Relaxed crystal structures

HfVGe (I4/mmm), relaxed in PBEsol:
{"group": "I4/mmm", "cell": {"a": 3.677, "c": 14.282}, "sites": [["Hf", "4e", 0, 0, 0.1772], ["V", "4c", 0, 0.5, 0], ["Ge", "4e", 0, 0, 0.3722]]}

Li3V2Sb4 (P63/mmc), relaxed in r2SCAN:
{"group": "P6_3/mmc", "cell": {"a": 8.683, "c": 5.563}, "sites": [["V", "2a", 0, 0, 0], ["V", "2c", "1/3", "2/3", 0.25], ["Li", "6g", 0.5, 0, 0], ["Sb", "2d", "1/3", "2/3", 0.75], ["Sb", "6h", 0.1543, 0.3086, 0.25]]}

Li3V2Sb4 (P63/mmc), relaxed in PBEsol:
{"group": "P6_3/mmc", "cell": {"a": 8.576, "c": 5.373}, "sites": [["V", "2a", 0, 0, 0], ["V", "2c", "1/3", "2/3", 0.25], ["Li", "6g", 0.5, 0, 0], ["Sb", "2d", "1/3", "2/3", 0.75], ["Sb", "6h", 0.1555, 0.311, 0.25]]}

VNiGe (Pnma), relaxed in r2SCAN:
{"group": "Pnma", "cell": {"a": 5.991, "b": 3.771, "c": 6.994}, "sites": [["V", "4c", 0.0259, 0.25, 0.1859], ["Ni", "4c", 0.1452, 0.25, 0.5587], ["Ge", "4c", 0.2586, 0.25, 0.8778]]}

HfV2Ga4 (I4/mmm), relaxed in r2SCAN:
{"group": "I4/mmm", "cell": {"a": 6.421, "c": 5.206}, "sites": [["Hf", "2a", 0, 0, 0], ["V", "4d", 0, 0.5, 0.25], ["Ga", "8h", 0.3031, 0.3031, 0]]}

HoVB4 (Pbam), relaxed in r2SCAN:
{"group": "Pbam", "cell": {"a": 5.984, "b": 11.581, "c": 3.42}, "sites": [["Ho", "4g", 0.1241, 0.1515, 0], ["V", "4g", 0.1271, 0.4171, 0], ["B", "4h", 0.0233, 0.6922, 0.5], ["B", "4h", 0.1149, 0.5475, 0.5], ["B", "4h", 0.1357, 0.9676, 0.5], ["B", "4h", 0.2138, 0.8144, 0.5]]}
